Relaxed structures: Ge/Si0.03125Ge0.84375Sn0.125 on Si0.03125Ge0.84375Sn0.125(001)

Each layer is strained to the substrate's lattice, and an alloy is one quasirandom cell.

Bulk Ge, strained in its (001) plane (Ge), relaxed in r2SCAN+rVV10:
{"group": "I4_1/amd", "origin": 2, "cell": {"a": 4.069, "c": 5.579}, "sites": [["Ge", "4a", 0, 0.25, 0.875]]}

Bulk Si0.03125Ge0.84375Sn0.125, strained in its (001) plane (27 Ge, 1 Si and 4 Sn atoms), relaxed in r2SCAN+rVV10:
32
Lattice="8.1374 0 0 0 8.1374 0 0 0 11.5219" pbc="T T T"
Ge 4.033 4.093 0.715
Ge 4.049 8.108 0.695
Ge 0.015 0.065 0.82
Ge 0.029 4.004 0.841
Ge 2.068 0.01 2.175
Ge 6.066 0.027 2.154
Ge 6.065 4.045 2.156
Ge 2.069 4.06 2.175
Ge 2.118 6.089 3.502
Ge 6.016 6.106 3.527
Ge 6.079 2.036 3.617
Ge 2.055 2.053 3.595
Ge 4.049 2.05 5.014
Ge 0.017 2.057 5.028
Sn 0.028 6.094 4.999
Ge 4.034 6.088 4.985
Ge 3.972 0.002 6.355
Ge 4.048 4.066 6.434
Ge 0.116 0.079 6.468
Ge 0.013 4.009 6.545
Sn 6.075 8.078 7.848
Ge 2.083 0.029 7.923
Ge 2.068 4.044 7.931
Ge 6.062 4.11 7.857
Ge 2.143 6.104 9.306
Ge 2.062 2.037 9.395
Ge 5.976 6.008 9.376
Sn 6.101 2.109 9.474
Sn 0.007 6.088 10.813
Si 4.045 6.083 10.806
Ge 0.114 2.048 10.916
Ge 3.973 2.044 10.903

A superlattice of the two layers (90 Ge, 1 Si and 5 Sn atoms), relaxed in r2SCAN:
96
Lattice="8.1374 0 0 0 8.1374 0 0 0 34.0198" pbc="T T T"
Ge 8.127 0.095 0.729
Ge 8.131 3.97 0.719
Ge 4.077 4.069 0.655
Ge 4.081 8.132 0.664
Ge 2.049 0.017 2.082
Ge 6.089 0.021 2.103
Ge 2.049 4.048 2.078
Ge 6.089 4.044 2.093
Ge 2.06 2.034 3.502
Ge 6.076 2.035 3.517
Ge 2.028 6.101 3.464
Ge 6.107 6.099 3.472
Ge 0.002 2.034 4.879
Ge 4.064 2.034 4.924
Ge 0 6.101 4.877
Ge 4.066 6.101 4.87
Ge 0 4.068 6.28
Ge 4.065 4.079 6.293
Ge 0 8.136 6.279
Ge 4.065 8.125 6.292
Ge 2.03 4.073 7.686
Ge 6.103 4.073 7.684
Ge 2.03 8.133 7.686
Ge 6.103 8.133 7.684
Ge 2.032 2.035 9.081
Ge 6.1 2.035 9.082
Ge 2.029 6.102 9.086
Ge 6.103 6.103 9.087
Ge 4.064 2.036 10.483
Ge 8.136 2.036 10.482
Ge 4.064 6.103 10.482
Ge 8.136 6.103 10.481
Ge 4.063 -0.001 11.881
Ge 4.064 4.071 11.885
Ge 8.136 4.074 11.88
Ge 0.001 8.134 11.876
Ge 2.028 4.075 13.287
Ge 6.104 4.076 13.278
Ge 2.028 8.135 13.284
Ge 6.104 8.134 13.269
Ge 2.022 2.035 14.676
Ge 6.112 2.031 14.656
Ge 2.032 6.107 14.696
Ge 6.1 6.111 14.681
Ge 4.079 2.032 16.036
Ge 8.125 2.033 16.084
Ge 4.074 6.11 16.094
Ge 8.127 6.11 16.09
Ge 4.085 4.039 17.449
Ge 4.074 0.036 17.469
Ge 8.129 0.004 17.499
Ge 8.119 4.07 17.481
Ge 2.049 4.042 18.824
Ge 2.047 0.031 18.874
Ge 6.086 0.021 18.901
Ge 6.087 4.056 18.898
Ge 2.122 6.079 20.172
Ge 6.113 2.04 20.345
Ge 2.021 2.066 20.298
Ge 6.013 6.107 20.27
Ge 4.045 2.057 21.701
Sn 0.047 6.092 21.707
Ge 4.018 6.086 21.697
Ge 0.022 2.064 21.773
Ge 3.967 0.01 23.059
Ge 4.044 4.063 23.146
Ge 0.124 0.072 23.19
Ge 0.017 4.02 23.274
Ge 2.089 0.03 24.644
Ge 6.059 4.111 24.577
Sn 6.073 8.076 24.563
Ge 2.071 4.044 24.655
Ge 2.148 6.104 26.026
Ge 2.063 2.037 26.115
Ge 5.974 6.007 26.101
Sn 6.104 2.11 26.202
Sn 0.013 6.084 27.537
Si 4.041 6.08 27.53
Ge 3.966 2.047 27.631
Ge 0.124 2.052 27.646
Ge 4.046 8.102 28.934
Ge 4.019 4.097 28.972
Ge 0.024 0.062 29.064
Ge 0.047 4.006 29.105
Ge 6.065 0.025 30.381
Ge 6.064 4.04 30.386
Ge 2.075 8.134 30.429
Ge 2.076 4.068 30.48
Ge 6.02 6.103 31.742
Ge 6.069 2.031 31.841
Ge 2.122 6.113 31.82
Ge 2.068 2.02 31.867
Ge 8.131 2.027 33.243
Ge 4.076 2.027 33.29
Ge 4.09 6.106 33.257
Sn 8.119 6.106 33.271
